Relaxed structures: R-3c IrF3(01-12) on Pbca HfO2(010)

1 cell of IrF3(01-12) on 1 of HfO2(010), with [2-1-10] along [100]; the film is strained by +3.0% and −2.4% in the plane and +0.0% along its normal. The learned potential PET-MAD placed the film on the substrate, for up to three pairs of terminations. DFT then relaxed up to 6 Å on each side of the interface, with the rest of the substrate held and the rest of the film rigid, and the same atoms of each slab alone.

The interface (36 F, 16 Hf, 12 Ir and 32 O atoms), relaxed in r2SCAN+rVV10:
96
Lattice="5.037 0 0 0 5.2138 0 0 0 56" pbc="T T F"
O 2.057 3.417 7.365
O 4.573 4.408 7.368
Hf 3.691 2.945 8.373
Hf 1.172 4.876 8.373
O 2.486 1.197 9.181
O 5.004 1.41 9.181
O 0.038 3.901 9.794
O 2.557 3.921 9.793
Hf 3.79 0.232 10.629
Hf 1.271 2.375 10.629
O 0.634 0.657 11.572
O 3.152 1.951 11.573
O 0.655 3.249 12.387
O 3.173 4.573 12.387
Hf 3.807 2.79 13.328
Hf 1.288 5.031 13.328
O 5.025 1.242 14.242
O 2.506 1.365 14.242
O 2.531 3.849 14.711
O 0.012 3.972 14.711
Hf 3.749 0.183 15.625
Hf 1.23 2.424 15.625
O 1.856 0.645 16.559
O 4.375 1.962 16.559
O 1.856 3.252 17.378
O 4.375 4.569 17.378
Hf 3.749 2.79 18.312
Hf 1.23 5.031 18.312
O 2.531 1.242 19.226
O 0.012 1.365 19.226
O 5.025 3.849 19.695
O 2.506 3.972 19.695
Hf 3.807 0.183 20.609
Hf 1.288 2.424 20.609
O 3.191 1.971 21.519
O 0.643 0.656 21.579
O 0.665 3.264 22.353
O 3.156 4.557 22.357
Hf 3.815 2.819 23.283
Hf 1.285 5.012 23.321
O 2.579 1.321 24.112
O 0.034 1.328 24.264
O 2.538 3.803 24.747
O 5.02 4.003 24.672
Hf 3.725 0.262 25.542
Hf 1.237 2.337 25.653
O 2.108 0.827 26.472
O 4.691 1.577 26.782
F 1.008 3.839 27.113
F 3.631 4.872 28.19
F 2.701 2.332 28.333
Ir 4.429 1.448 28.782
Ir 1.901 4.04 28.904
F 1.081 0.576 29.411
F 0.215 3.144 29.504
F 3.761 1.349 30.705
F 2.874 4.041 30.658
F 1.265 2.03 31.842
F 0.413 4.63 31.848
Ir 4.625 1.131 32.489
Ir 2.096 3.743 32.486
F 2.938 0.236 33.116
F 3.792 2.845 33.12
F 0.457 0.924 34.288
F 1.238 3.527 34.289
F 2.942 1.606 35.448
F 3.794 4.208 35.454
Ir 4.623 0.706 36.084
Ir 2.107 3.315 36.085
F 0.42 2.419 36.71
F 1.273 5.029 36.714
F 3.757 0.497 37.883
F 2.976 3.108 37.883
F 1.275 1.177 39.049
F 0.423 3.789 39.042
Ir 4.626 0.284 39.68
Ir 2.104 2.89 39.678
F 3.792 1.999 40.308
F 2.938 4.603 40.305
F 0.457 0.077 41.477
F 1.238 2.68 41.477
F 2.942 0.759 42.636
F 3.794 3.361 42.643
Ir 2.101 2.462 43.283
Ir 4.623 5.072 43.278
F 0.42 1.565 43.917
F 1.265 4.174 43.917
F 2.983 2.231 45.087
F 3.796 4.848 45.087
F 1.38 0.27 46.276
F 0.515 2.872 46.276
Ir 2.226 1.993 46.903
Ir 4.734 4.586 46.896
F 3.886 1.07 47.587
F 3.083 3.684 47.567
F 0.558 4.271 48.575

The strained slab of R-3c IrF3(01-12) alone (36 F and 12 Ir atoms), relaxed in r2SCAN+rVV10:
48
Lattice="5.037 0 0 0 5.2138 0 0 0 34.56" pbc="T T F"
F 1.078 4.435 6.621
F 2.833 2.433 7.6
F 3.587 5.051 7.596
Ir 4.475 1.494 8.278
Ir 1.963 4.112 8.288
F 1.121 0.593 8.931
F 0.309 3.183 8.947
F 3.728 1.269 10.104
F 2.941 3.853 10.088
F 1.271 1.929 11.262
F 0.416 4.54 11.262
Ir 4.625 1.041 11.884
Ir 2.103 3.645 11.884
F 2.934 0.142 12.514
F 3.787 2.752 12.518
F 0.453 0.831 13.687
F 1.233 3.433 13.687
F 2.937 1.512 14.846
F 3.789 4.114 14.853
Ir 4.618 0.613 15.482
Ir 2.102 3.221 15.484
F 0.415 2.326 16.108
F 1.268 4.935 16.112
F 3.752 0.403 17.281
F 2.971 3.014 17.281
F 1.27 1.084 18.447
F 0.418 3.696 18.44
Ir 4.621 0.191 19.078
Ir 2.1 2.796 19.076
F 3.787 1.905 19.707
F 2.934 4.509 19.703
F 1.233 2.587 20.875
F 0.453 5.197 20.875
F 2.937 0.665 22.035
F 3.789 3.267 22.041
Ir 2.096 2.369 22.681
Ir 4.619 4.978 22.677
F 0.416 1.471 23.315
F 1.26 4.081 23.316
F 2.979 2.137 24.485
F 3.791 4.754 24.485
F 1.375 0.176 25.674
F 0.51 2.779 25.674
Ir 2.221 1.9 26.301
Ir 4.73 4.492 26.294
F 3.881 0.977 26.985
F 3.078 3.591 26.965
F 0.553 4.177 27.973
